Relaxed structures from a DFT study of the etch step *Zn + *OH + HBr(g) → *Zn-Br + H2O(g) (HBr turning OH into H2O, with its Br going to Zn; once the site has reacted with 1 HBr) on bare amorphous InGaZnO4

They can include metastable forms and reference structures, such as a clean host or a free molecule. Learned potentials proposed many of the starting structures, and made any amorphous part.

A slab (BrGa12H7In12O51Zn12), relaxed in r2SCAN+rVV10 with the first 49 atoms held:
95
Lattice="10.829 0 0 0.3179 10.7511 0 0 0 25" pbc="T T F"
H 6.159 1.301 6.038
H 9.985 6.903 6
O 6.706 1.677 6.732
H 1.831 8.44 6.737
O 10.09 6.826 6.95
O 8.868 9.608 7.05
H 6.772 5.285 7.134
O 2.513 8.651 7.381
H 3.297 10.146 7.561
Zn 3.717 7.121 7.902
Zn 6.086 3.032 8.03
O 6.423 4.947 7.963
O 2.601 5.678 8.016
In 7.698 0.346 8.124
Zn 0.766 6.134 8.088
Ga 9.493 8.29 8.071
O 3.888 10.652 8.162
O 5.386 7.717 8.442
O 4.489 2.702 9.114
O 0.259 7.92 9.051
O 1.716 3.176 9.243
Zn 1.709 9.127 9.236
Ga 4.83 9.322 9.173
O 7.258 2.042 9.269
In 2.622 1.39 9.402
H 9.552 5.044 9.396
O 10.501 5.272 9.447
O 6.345 10.305 9.376
O 8.415 7.617 9.45
In 3.377 4.463 9.578
In 6.727 6.307 9.645
O 9.246 10.389 9.787
O 0.994 0.127 9.881
O 3.435 8.629 10.243
In 5.629 1.426 10.6
O 8.09 4.944 10.619
O 4.987 5.459 10.582
Ga 10.218 0.599 10.681
O 9.913 2.411 10.734
Zn 8.079 2.971 10.749
In 10.23 7.105 10.838
In 7.68 9.351 10.783
In 0.573 3.853 10.89
O 3.678 0.929 11.12
O 2.184 5.177 11.183
Zn 4.381 7.154 11.381
O 6.287 7.765 11.385
O 6.467 2.804 11.964
Zn 2.419 8.977 11.968
O 6.573 0.067 12.005
O 0.615 8.433 11.957
O 10.431 5.528 12.187
O 8.834 8.292 12.175
Zn 5.706 4.556 12.289
O 1.516 2.422 12.36
Ga 8.695 5.005 12.419
O 9.999 0.288 12.518
Ga 2.954 1.273 12.827
O 3.257 7.335 12.949
Ga 7.159 7.529 13.124
Ga 10.208 9.25 13.064
In 2.39 5.397 13.231
O 7.154 5.679 13.161
O 9.008 3.409 13.272
O 2.947 10.205 13.34
In 10.666 2.052 13.593
O 4.267 4.538 13.594
In 6.499 1.175 13.682
O 4.42 1.644 13.89
O 5.875 8.475 14.245
Zn 4 8.632 14.207
O 8.423 7.815 14.555
Ga 4.729 3.256 14.842
O 1.219 4.683 14.775
O 10.762 9.613 14.791
O 1.488 1.525 14.898
O 6.578 2.891 14.937
Zn 1.763 10.42 14.908
Ga 8.317 3.396 15.027
O 7.647 10.659 15.232
O 9.469 1.994 15.358
Ga 7.163 8.927 15.525
Zn 9.152 0.193 15.842
O 8.893 4.951 15.817
O 2.545 8.759 15.787
Ga 10.796 5.068 16.149
Ga 8.601 6.784 16.113
In 1.966 3.068 16.206
Zn 0.499 8.435 16.274
O 3.921 3.296 16.42
O 10.444 6.835 16.529
H 2.995 8.877 16.633
O 7.412 7.853 16.975
O 0.536 3.876 17.342
Br 10.708 10.218 17.834

A slab (BrGa12H7In12O51Zn12), relaxed in r2SCAN+rVV10 with the first 49 atoms held:
95
Lattice="10.829 0 0 0.3179 10.7511 0 0 0 25" pbc="T T F"
H 6.159 1.301 6.038
H 9.985 6.903 6
O 6.706 1.677 6.732
H 1.831 8.44 6.737
O 10.09 6.826 6.95
O 8.868 9.608 7.05
H 6.772 5.285 7.134
O 2.513 8.651 7.381
H 3.297 10.146 7.561
Zn 3.717 7.121 7.902
Zn 6.086 3.032 8.03
O 6.423 4.947 7.963
O 2.601 5.678 8.016
In 7.698 0.346 8.124
Zn 0.766 6.134 8.088
Ga 9.493 8.29 8.071
O 3.888 10.652 8.162
O 5.386 7.717 8.442
O 4.489 2.702 9.114
O 0.259 7.92 9.051
O 1.716 3.176 9.243
Zn 1.709 9.127 9.236
Ga 4.83 9.322 9.173
O 7.258 2.042 9.269
In 2.622 1.39 9.402
H 9.552 5.044 9.396
O 10.501 5.272 9.447
O 6.345 10.305 9.376
O 8.415 7.617 9.45
In 3.377 4.463 9.578
In 6.727 6.307 9.645
O 9.246 10.389 9.787
O 0.994 0.127 9.881
O 3.435 8.629 10.243
In 5.629 1.426 10.6
O 8.09 4.944 10.619
O 4.987 5.459 10.582
Ga 10.218 0.599 10.681
O 9.913 2.411 10.734
Zn 8.079 2.971 10.749
In 10.23 7.105 10.838
In 7.68 9.351 10.783
In 0.573 3.853 10.89
O 3.678 0.929 11.12
O 2.184 5.177 11.183
Zn 4.381 7.154 11.381
O 6.287 7.765 11.385
O 6.467 2.804 11.964
Zn 2.419 8.977 11.968
O 0.6 8.454 11.918
O 6.559 0.058 12.018
O 10.429 5.537 12.197
O 8.81 8.294 12.227
Zn 5.687 4.549 12.29
O 1.506 2.449 12.398
Ga 8.699 4.993 12.416
O 9.972 0.307 12.506
Ga 2.931 1.258 12.81
O 3.238 7.312 12.926
Ga 7.091 7.499 13.099
Ga 10.234 9.278 13.056
In 2.371 5.39 13.232
O 7.156 5.659 13.169
O 9.024 3.414 13.292
O 2.891 10.242 13.293
In 10.664 2.017 13.625
O 4.267 4.57 13.608
In 6.451 1.204 13.67
O 4.385 1.68 13.884
O 5.757 8.364 14.279
Zn 3.824 8.466 14.409
O 8.278 7.803 14.606
Ga 4.703 3.277 14.849
O 1.22 4.651 14.788
O 10.686 9.603 14.799
O 6.554 2.911 14.934
O 1.415 1.487 14.972
Ga 8.303 3.371 15.029
Zn 1.865 10.384 14.993
O 7.547 10.682 15.264
O 9.408 1.944 15.362
Ga 7.048 8.976 15.422
Zn 9.137 0.126 15.814
O 8.889 4.926 15.847
O 2.502 8.761 15.759
Ga 8.703 6.757 16.013
In 1.967 3.025 16.23
Ga 10.826 5.034 16.169
Zn 0.707 8.362 16.204
O 3.916 3.314 16.437
O 10.475 6.825 16.489
O 7.418 7.85 16.985
O 0.541 3.852 17.374
H 7.725 8.259 17.805
Br 10.227 9.874 17.88

A slab (BrGa12H7In12O51Zn12), relaxed in r2SCAN+rVV10 with the first 49 atoms held:
95
Lattice="10.829 0 0 0.3179 10.7511 0 0 0 25" pbc="T T F"
H 6.159 1.301 6.038
H 9.985 6.903 6
O 6.706 1.677 6.732
H 1.831 8.44 6.737
O 10.09 6.826 6.95
O 8.868 9.608 7.05
H 6.772 5.285 7.134
O 2.513 8.651 7.381
H 3.297 10.146 7.561
Zn 3.717 7.121 7.902
Zn 6.086 3.032 8.03
O 6.423 4.947 7.963
O 2.601 5.678 8.016
In 7.698 0.346 8.124
Zn 0.766 6.134 8.088
Ga 9.493 8.29 8.071
O 3.888 10.652 8.162
O 5.386 7.717 8.442
O 4.489 2.702 9.114
O 0.259 7.92 9.051
O 1.716 3.176 9.243
Zn 1.709 9.127 9.236
Ga 4.83 9.322 9.173
O 7.258 2.042 9.269
In 2.622 1.39 9.402
H 9.552 5.044 9.396
O 10.501 5.272 9.447
O 6.345 10.305 9.376
O 8.415 7.617 9.45
In 3.377 4.463 9.578
In 6.727 6.307 9.645
O 9.246 10.389 9.787
O 0.994 0.127 9.881
O 3.435 8.629 10.243
In 5.629 1.426 10.6
O 8.09 4.944 10.619
O 4.987 5.459 10.582
Ga 10.218 0.599 10.681
O 9.913 2.411 10.734
Zn 8.079 2.971 10.749
In 10.23 7.105 10.838
In 7.68 9.351 10.783
In 0.573 3.853 10.89
O 3.678 0.929 11.12
O 2.184 5.177 11.183
Zn 4.381 7.154 11.381
O 6.287 7.765 11.385
O 6.467 2.804 11.964
Zn 2.419 8.977 11.968
O 6.55 0.068 12.003
O 0.6 8.428 11.964
O 10.419 5.494 12.193
O 8.828 8.272 12.166
Zn 5.683 4.553 12.283
O 1.493 2.465 12.409
Ga 8.688 4.979 12.426
O 9.925 0.29 12.507
Ga 2.915 1.265 12.778
O 3.259 7.345 12.929
Ga 7.107 7.518 13.133
Ga 10.189 9.233 13.089
In 2.374 5.453 13.219
O 7.149 5.65 13.168
O 2.823 10.288 13.272
O 8.997 3.374 13.368
In 10.612 1.997 13.559
O 4.248 4.579 13.591
In 6.397 1.169 13.681
O 4.335 1.684 13.896
O 5.779 8.448 14.242
Zn 3.873 8.462 14.448
O 8.345 7.863 14.545
Ga 4.653 3.293 14.838
O 1.242 4.762 14.798
O 10.662 9.638 14.808
O 6.492 2.907 14.943
O 1.196 1.484 15.009
Zn 1.811 10.377 14.96
Ga 8.173 3.515 15.051
O 7.591 10.7 15.204
Ga 7.057 8.968 15.499
O 9.309 2.088 15.651
O 2.495 8.763 15.714
O 8.799 5.066 15.765
Zn 9.1 0.075 15.871
Ga 10.71 5.115 16.039
In 1.893 3.068 16.136
Ga 8.606 6.924 16.14
H 9.965 2.51 16.301
Zn 0.713 8.384 16.252
O 3.82 3.334 16.412
O 10.449 6.863 16.513
O 0.156 3.615 17.018
O 7.397 7.969 16.986
Br 10.565 10.107 17.862

A slab (Br2Ga12H6In12O50Zn12), relaxed in r2SCAN+rVV10 with the first 49 atoms held:
94
Lattice="10.829 0 0 0.3179 10.7511 0 0 0 25" pbc="T T F"
H 6.159 1.301 6.038
H 9.985 6.903 6
O 6.706 1.677 6.732
H 1.832 8.44 6.737
O 10.09 6.826 6.95
O 8.868 9.608 7.05
H 6.772 5.285 7.134
O 2.513 8.651 7.381
H 3.297 10.146 7.561
Zn 3.717 7.121 7.902
Zn 6.086 3.032 8.03
O 6.423 4.947 7.963
O 2.601 5.678 8.016
In 7.698 0.346 8.124
Zn 0.766 6.134 8.088
Ga 9.493 8.29 8.071
O 3.888 10.652 8.162
O 5.386 7.717 8.442
O 4.489 2.702 9.114
O 0.259 7.92 9.051
O 1.716 3.176 9.243
Zn 1.709 9.127 9.236
Ga 4.83 9.322 9.173
O 7.258 2.042 9.269
In 2.622 1.39 9.402
H 9.552 5.044 9.396
O 10.501 5.272 9.447
O 8.415 7.617 9.45
O 6.345 10.305 9.376
In 3.377 4.463 9.578
In 6.727 6.307 9.645
O 9.246 10.39 9.787
O 0.994 0.127 9.881
O 3.435 8.628 10.243
In 5.629 1.426 10.6
O 8.09 4.944 10.619
O 4.987 5.459 10.582
Ga 10.218 0.599 10.681
O 9.913 2.411 10.734
Zn 8.079 2.971 10.749
In 10.23 7.105 10.838
In 7.68 9.351 10.783
In 0.573 3.853 10.89
O 3.678 0.929 11.12
O 2.184 5.177 11.183
Zn 4.381 7.154 11.381
O 6.286 7.765 11.385
O 6.467 2.804 11.964
Zn 2.419 8.978 11.968
O 6.568 0.087 12.001
O 0.601 8.404 11.999
O 8.843 8.262 12.138
O 10.4 5.449 12.184
Zn 5.659 4.55 12.312
O 1.515 2.47 12.409
O 9.93 0.288 12.503
Ga 8.682 4.928 12.456
Ga 2.936 1.269 12.76
O 3.249 7.356 12.931
Ga 7.107 7.51 13.12
Ga 10.179 9.228 13.112
In 2.326 5.466 13.224
O 7.155 5.636 13.185
O 2.729 10.336 13.266
In 10.628 2.023 13.503
O 8.984 3.347 13.545
O 4.19 4.575 13.574
In 6.45 1.256 13.66
O 4.351 1.668 13.868
O 5.749 8.432 14.211
Zn 3.853 8.495 14.44
O 8.326 7.951 14.498
O 1.145 4.734 14.741
Ga 4.565 3.281 14.827
O 10.659 9.664 14.828
O 6.425 3.051 14.855
Zn 1.763 10.477 14.969
O 0.945 1.551 15.148
O 7.601 10.739 15.142
Ga 8.064 3.71 15.17
Ga 7.001 9.034 15.436
O 2.568 8.916 15.745
O 8.833 5.243 15.758
Zn 9.391 10.654 15.973
Ga 10.76 5.26 16.097
Ga 8.662 7.091 16.125
In 1.782 3.132 16.238
Zn 0.849 8.463 16.345
O 3.748 3.218 16.391
O 10.49 7.028 16.426
Br 8.946 2.227 16.814
O 7.449 8.142 16.959
O 0.5 4.155 17.371
Br 10.61 9.951 17.993

A slab (Br2Ga12H6In12O50Zn12), relaxed in r2SCAN+rVV10 with the first 49 atoms held:
94
Lattice="10.829 0 0 0.3179 10.7511 0 0 0 25" pbc="T T F"
H 6.16 1.3 6.04
H 9.98 6.9 6
O 6.71 1.68 6.73
H 1.83 8.44 6.74
O 10.09 6.83 6.95
O 8.87 9.61 7.05
H 6.77 5.29 7.13
O 2.51 8.65 7.38
H 3.3 10.15 7.56
Zn 3.72 7.12 7.9
Zn 6.09 3.03 8.03
O 6.42 4.95 7.96
O 2.6 5.68 8.02
In 7.7 0.35 8.12
Zn 0.77 6.13 8.09
Ga 9.49 8.29 8.07
O 3.89 10.65 8.16
O 5.39 7.72 8.44
O 0.26 7.92 9.05
O 4.49 2.7 9.11
O 1.72 3.18 9.24
Zn 1.71 9.13 9.24
Ga 4.83 9.32 9.17
O 7.26 2.04 9.27
In 2.62 1.39 9.4
H 9.55 5.04 9.4
O 10.5 5.27 9.45
O 8.42 7.62 9.45
O 6.35 10.31 9.38
In 3.38 4.46 9.58
In 6.73 6.31 9.65
O 9.25 10.39 9.79
O 0.99 0.13 9.88
O 3.44 8.63 10.24
In 5.63 1.43 10.6
O 8.09 4.94 10.62
O 4.99 5.46 10.58
Ga 10.22 0.6 10.68
O 9.91 2.41 10.73
Zn 8.08 2.97 10.75
In 10.23 7.1 10.84
In 7.68 9.35 10.78
In 0.57 3.85 10.89
O 3.68 0.93 11.12
O 2.18 5.18 11.18
Zn 4.38 7.15 11.38
O 6.29 7.77 11.38
O 6.47 2.8 11.96
Zn 2.42 8.98 11.97
O 6.57 0.086 12.002
O 0.603 8.401 12.001
O 8.844 8.261 12.138
O 10.4 5.446 12.187
Zn 5.662 4.548 12.311
O 1.515 2.469 12.407
O 9.934 0.288 12.503
Ga 8.683 4.925 12.458
Ga 2.937 1.27 12.759
O 3.251 7.356 12.93
Ga 7.111 7.513 13.117
Ga 10.18 9.227 13.111
In 2.325 5.466 13.221
O 7.155 5.638 13.182
O 2.73 10.337 13.267
In 10.629 2.021 13.505
O 8.983 3.343 13.546
O 4.191 4.573 13.568
In 6.452 1.253 13.66
O 4.352 1.668 13.867
O 5.751 8.433 14.208
Zn 3.855 8.497 14.438
O 8.329 7.952 14.498
O 1.147 4.733 14.74
Ga 4.567 3.281 14.824
O 10.661 9.664 14.827
O 6.426 3.051 14.853
Zn 1.764 10.477 14.97
O 0.949 1.552 15.149
O 7.601 10.737 15.145
Ga 8.065 3.707 15.171
Ga 7.001 9.032 15.436
O 2.57 8.916 15.744
O 8.834 5.241 15.756
Zn 9.39 10.651 15.974
Ga 10.761 5.258 16.094
Ga 8.663 7.089 16.124
In 1.785 3.134 16.238
Zn 0.851 8.461 16.342
O 3.751 3.223 16.39
O 10.491 7.027 16.423
Br 8.949 2.224 16.814
O 7.448 8.138 16.959
O 0.502 4.157 17.369
Br 10.607 9.944 17.992
